Relaxed surfaces of Re2W3MoC6 (P-6)

Miller indices refer to the conventional cell with roughly a = 5.0 Å, c = 5.6 Å. A slab's termination, or an adsorbate's site, needn't be the most stable one. Unless it was free, the lattice is the bulk crystal's, which may come from another functional.

A (11-20) slab (30 C, 5 Mo, 10 Re and 15 W atoms), relaxed in r2SCAN with the first 24 atoms held:
60
Lattice="5.6203 0 0 0 8.6974 0 0 0 25.6241" pbc="T T F"
W 0 1.45 10.722
Re 2.81 1.45 10.722
Re 0 4.349 10.722
W 2.81 4.349 10.722
W 0 7.248 10.722
Mo 2.81 7.248 10.722
C 1.404 1.443 12.391
C 4.217 1.443 12.391
C 1.404 4.356 12.392
C 4.217 4.356 12.392
C 1.404 7.248 12.404
C 4.217 7.248 12.404
Re 0 0 13.233
W 2.81 0 13.233
W 0 2.899 13.233
Mo 2.81 2.899 13.233
W 0 5.798 13.233
Re 2.81 5.798 13.233
C 1.404 0.007 14.903
C 4.217 0.007 14.903
C 1.404 2.899 14.915
C 4.217 2.899 14.915
C 1.404 5.791 14.902
C 4.217 5.791 14.902
C 1.382 1.427 7.545
C 4.238 1.427 7.545
C 1.424 4.37 7.549
C 4.197 4.37 7.549
C 1.407 7.248 7.537
C 4.213 7.248 7.537
Re 0 0.004 8.249
W 0 2.89 8.182
Mo 2.81 2.907 8.199
W 0 5.817 8.171
Re 2.81 5.782 8.24
W 2.81 8.688 8.166
C 1.4 0.01 9.908
C 4.221 0.01 9.908
C 1.405 2.899 9.904
C 4.215 2.899 9.904
C 1.407 5.788 9.906
C 4.213 5.788 9.906
W 0 1.451 15.747
W 2.81 4.348 15.746
W 0 7.248 15.749
Mo 2.81 7.248 15.746
Re 2.81 1.453 15.753
Re 0 4.346 15.752
C 1.417 1.446 17.44
C 4.203 1.446 17.44
C 1.391 4.351 17.439
C 4.229 4.351 17.439
C 1.402 7.247 17.455
C 4.218 7.247 17.455
Re 0 0.005 18.109
Re 2.81 5.805 18.097
W 0 2.897 18.174
Mo 2.81 2.901 18.185
W 0 5.789 18.193
W 2.81 8.689 18.181

A (10-10) slab (18 C, 3 Mo, 6 Re and 9 W atoms), relaxed in r2SCAN with the first 12 atoms held:
36
Lattice="5.0214 0 0 0 5.6203 0 0 0 26.3506" pbc="T T F"
W 0 0 11.726
C 1.67 1.404 11.719
Re 0 2.81 11.726
C 1.67 4.217 11.719
W 2.511 0 13.175
C 4.193 1.404 13.175
Mo 2.511 2.81 13.175
C 4.193 4.217 13.175
Re 0 0 14.625
C 1.67 1.404 14.632
W 0 2.81 14.625
C 1.67 4.217 14.632
W 2.585 0 7.473
C 4.057 1.41 7.498
Re 2.623 2.81 7.543
C 4.057 4.21 7.498
W 0.006 0 8.791
C 1.665 1.399 8.838
Mo 0.012 2.81 8.807
C 1.665 4.221 8.838
Re 2.498 0 10.281
C 4.181 1.403 10.288
W 2.507 2.81 10.288
C 4.181 4.218 10.288
W 2.506 0 16.064
C 4.181 1.405 16.063
Re 2.499 2.81 16.068
C 4.181 4.216 16.063
C 1.664 1.409 17.511
C 1.664 4.212 17.511
W 0.012 0 17.552
Mo 0.007 2.81 17.552
Re 2.613 0 18.812
C 4.057 1.396 18.853
W 2.593 2.81 18.872
C 4.057 4.224 18.853

A (11-21) slab (30 C, 5 Mo, 10 Re and 15 W atoms), relaxed in r2SCAN with the first 24 atoms held:
60
Lattice="7.5367 0 0 2.5183 7.1035 0 0 0 25.2512" pbc="T T F"
C 2.584 1.834 10.81
C 8.448 4.193 10.821
C 6.783 6.559 10.81
Re 7.959 2.073 11.004
W 6.287 4.441 11.004
Mo 4.614 6.809 11.004
C 6.358 0.934 11.955
C 4.677 3.313 11.955
C 3.005 5.672 11.966
W 4.191 1.186 12.15
W 2.518 3.554 12.15
Re 8.382 5.922 12.15
C 2.584 0.051 13.113
C 0.919 2.416 13.102
C 6.775 4.795 13.103
W 0.423 0.299 13.296
Mo 6.287 2.667 13.296
Re 4.614 5.034 13.296
C 3.013 3.895 14.247
C 8.869 6.274 14.248
C 4.678 1.529 14.258
Re 2.518 1.779 14.443
W 8.382 4.147 14.443
W 6.709 6.515 14.443
C 7.865 1.996 7.559
C 6.203 4.4 7.571
C 4.541 6.748 7.575
Re 0.033 0.011 7.722
W 5.876 2.38 7.666
W 4.192 4.741 7.67
C 4.276 1.245 8.508
C 2.627 3.609 8.519
C 8.469 6.006 8.515
W 2.127 1.501 8.672
Mo 7.962 3.856 8.669
Re 6.277 6.205 8.687
C 0.473 0.344 9.705
C 6.342 2.711 9.69
C 4.679 5.068 9.692
W 5.835 0.578 9.87
Re 4.177 2.951 9.896
W 2.496 5.311 9.88
C 0.927 0.664 15.391
C 6.79 3.009 15.398
C 5.117 5.393 15.382
Re 6.285 0.897 15.587
W 4.623 3.268 15.572
Mo 2.951 5.626 15.573
C 2.996 2.117 16.578
C 8.858 4.481 16.58
C 7.193 6.855 16.59
W 2.522 0.003 16.73
W 0.855 2.378 16.748
Re 6.724 4.752 16.686
C 6.783 1.214 17.581
C 5.113 3.653 17.591
C 3.443 5.974 17.606
Re 3.059 3.929 17.721
Mo 4.704 1.587 17.795
W 8.911 6.261 17.774

A (12-30) slab (42 C, 7 Mo, 14 Re and 21 W atoms), relaxed in r2SCAN with the first 32 atoms held:
84
Lattice="5.6203 0 0 0 13.2855 0 0 0 26.2507" pbc="T T F"
C 1.404 2.207 11.207
C 4.217 2.207 11.207
W 0 6.643 11.21
Re 2.81 6.643 11.21
W 0 3.796 11.758
Mo 2.81 3.796 11.758
C 1.404 12.654 11.766
C 4.217 12.654 11.766
Re 0 0.949 12.306
W 2.81 0.949 12.306
C 1.404 9.812 12.301
C 4.217 9.812 12.301
C 1.404 6.951 12.851
C 4.217 6.951 12.851
W 0 11.388 12.854
Re 2.81 11.388 12.854
C 1.404 4.113 13.41
C 4.217 4.113 13.41
W 0 8.541 13.402
Mo 2.81 8.541 13.402
C 1.404 1.272 13.945
C 4.217 1.272 13.945
Re 0 5.694 13.95
W 2.81 5.694 13.95
W 0 2.847 14.498
Re 2.81 2.847 14.498
C 1.404 11.696 14.495
C 4.217 11.696 14.495
W 0 0 15.045
Mo 2.81 0 15.045
C 1.404 8.858 15.054
C 4.217 8.858 15.054
C 1.41 8.902 7.568
C 4.211 8.902 7.568
Re 2.81 10.244 8.015
W 0 10.3 7.971
C 1.385 5.993 8.089
C 4.235 5.993 8.089
W 0 7.507 8.442
Mo 2.81 7.509 8.486
C 1.408 3.181 8.621
C 4.212 3.181 8.621
W 2.81 4.696 8.97
Re 0 4.726 9.07
C 1.419 0.365 9.166
C 4.201 0.365 9.166
W 0 1.903 9.504
Re 2.81 1.89 9.598
C 1.4 10.761 9.562
C 4.22 10.761 9.562
C 1.407 7.905 10.134
C 4.213 7.905 10.134
W 0 12.362 10.078
Mo 2.81 12.373 10.077
C 1.398 5.068 10.682
C 4.223 5.068 10.682
Re 0 9.503 10.66
W 2.81 9.493 10.657
C 1.404 6.021 15.593
C 4.217 6.021 15.593
Re 0 10.439 15.601
W 2.81 10.438 15.596
W 0 7.615 16.141
Re 2.81 7.62 16.147
C 1.414 3.148 16.163
C 4.207 3.148 16.163
C 1.412 0.312 16.709
C 4.209 0.312 16.709
W 0 4.728 16.729
Mo 2.81 4.736 16.729
Re 0 1.847 17.08
W 2.81 1.858 17.158
C 1.393 10.78 17.247
C 4.228 10.78 17.247
Re 2.81 12.325 17.64
W 0 12.339 17.725
C 1.408 7.969 17.793
C 4.212 7.969 17.793
C 1.394 5.264 18.265
C 4.226 5.264 18.265
W 0 9.506 18.258
Mo 2.81 9.498 18.262
Re 0 6.647 18.702
W 2.81 6.641 18.765

A (21-30) slab (42 C, 7 Mo, 14 Re and 21 W atoms), relaxed in r2SCAN with the first 32 atoms held:
84
Lattice="5.6203 0 0 0 13.2855 0 0 0 26.2511" pbc="T T F"
C 1.404 3.487 11.208
C 4.217 3.487 11.208
Re 0 12.337 11.211
W 2.81 12.337 11.211
W 0 1.898 11.759
Mo 2.81 1.898 11.759
C 1.404 6.325 11.767
C 4.217 6.325 11.767
W 0 4.745 12.306
Re 2.81 4.745 12.306
C 1.404 9.167 12.301
C 4.217 9.167 12.301
Re 0 7.592 12.854
W 2.81 7.592 12.854
C 1.404 12.028 12.852
C 4.217 12.028 12.852
C 1.404 1.58 13.41
C 4.217 1.58 13.41
W 0 10.439 13.402
Mo 2.81 10.439 13.402
C 1.404 4.423 13.945
C 4.217 4.423 13.945
W 0 0 13.95
Re 2.81 0 13.95
Re 0 2.847 14.498
W 2.81 2.847 14.498
C 1.404 7.283 14.496
C 4.217 7.283 14.496
W 0 5.694 15.046
Mo 2.81 5.694 15.046
C 1.404 10.12 15.054
C 4.217 10.12 15.054
C 1.397 10.078 7.567
C 4.224 10.078 7.567
Re 0 8.727 8.017
W 2.81 8.69 7.972
C 1.422 12.985 8.091
C 4.198 12.985 8.091
Mo 2.81 11.474 8.448
W 0 11.469 8.478
C 1.406 2.513 8.62
C 4.214 2.513 8.62
W 0 1.006 8.973
Re 2.81 0.961 9.063
C 1.387 5.328 9.163
C 4.234 5.328 9.163
W 2.81 3.8 9.504
Re 0 3.793 9.603
C 1.407 8.219 9.564
C 4.213 8.219 9.564
W 0 6.605 10.062
Mo 2.81 6.619 10.091
C 1.401 11.075 10.135
C 4.219 11.075 10.135
C 1.409 0.627 10.68
C 4.211 0.627 10.68
W 0 9.484 10.658
Re 2.81 9.478 10.66
W 0 8.542 15.596
Re 2.81 8.542 15.603
C 1.404 12.957 15.592
C 4.217 12.957 15.592
Re 0 11.36 16.145
W 2.81 11.364 16.142
C 1.394 2.545 16.164
C 4.226 2.545 16.164
W 0 0.958 16.74
Mo 2.81 0.965 16.718
C 1.396 5.379 16.709
C 4.225 5.379 16.709
Re 2.81 3.851 17.074
W 0 3.827 17.164
C 1.416 8.198 17.248
C 4.205 8.198 17.248
Re 0 6.663 17.65
W 2.81 6.629 17.713
C 1.398 11.009 17.794
C 4.222 11.009 17.794
C 1.411 0.429 18.265
C 4.209 0.429 18.265
W 0 9.483 18.25
Mo 2.81 9.468 18.27
Re 2.81 12.349 18.694
W 0 12.321 18.772

A (11-22) slab (36 C, 6 Mo, 12 Re and 18 W atoms), relaxed in r2SCAN with the first 24 atoms held:
72
Lattice="7.5367 0 0 0 8.6974 0 0 0 24.4205" pbc="T T F"
W 6.287 0 11.115
W 2.518 1.45 11.115
Mo 6.287 2.899 11.115
Re 2.518 4.349 11.115
Re 6.287 5.798 11.115
W 2.518 7.248 11.115
C 4.125 0.007 11.423
C 0.359 1.443 11.424
C 4.117 2.899 11.432
C 0.359 4.356 11.425
C 4.125 5.791 11.422
C 0.351 7.248 11.434
Re 0.846 0 12.987
Re 4.614 1.45 12.987
W 0.846 2.899 12.987
W 4.614 4.349 12.987
W 0.846 5.798 12.987
Mo 4.614 7.248 12.987
C 6.223 0.007 13.297
C 2.453 1.443 13.295
C 6.215 2.899 13.306
C 2.452 4.356 13.295
C 6.223 5.791 13.297
C 2.444 7.248 13.304
W 5.853 1.454 7.442
Mo 2.083 2.902 7.426
W 5.862 7.239 7.446
Re 5.864 4.345 7.488
Re 2.095 5.808 7.496
W 2.085 8.682 7.452
C 7.483 0.013 7.674
C 3.713 1.428 7.684
C 7.449 2.896 7.7
C 3.706 4.366 7.679
C 7.479 5.788 7.667
C 3.705 7.249 7.679
Re 4.181 -0.001 9.243
Re 0.412 1.453 9.239
W 4.175 2.901 9.229
W 0.425 4.348 9.23
W 4.192 5.796 9.234
Mo 0.41 7.245 9.239
C 2.039 0.008 9.54
C 5.804 1.438 9.534
C 2.027 2.892 9.539
C 5.798 4.353 9.548
C 5.799 7.254 9.541
C 2.034 5.798 9.551
W 2.953 0.002 14.874
W 6.721 1.448 14.877
Mo 2.946 2.898 14.877
Re 6.698 4.347 14.887
Re 2.932 5.799 14.886
W 6.72 7.248 14.886
C 4.562 1.458 15.141
C 0.793 8.69 15.149
C 0.78 2.913 15.161
C 4.554 4.355 15.166
C 0.785 5.79 15.172
C 4.547 7.233 15.161
Re 5.077 0.017 16.653
Re 1.317 1.441 16.652
W 5.085 2.857 16.706
W 1.309 4.319 16.723
W 5.081 5.818 16.731
Mo 1.34 7.285 16.724
C 2.836 0.057 16.986
C 6.594 1.421 16.988
C 2.789 2.86 16.997
C 6.558 4.338 16.988
C 2.804 5.782 16.976
C 6.52 7.286 16.997
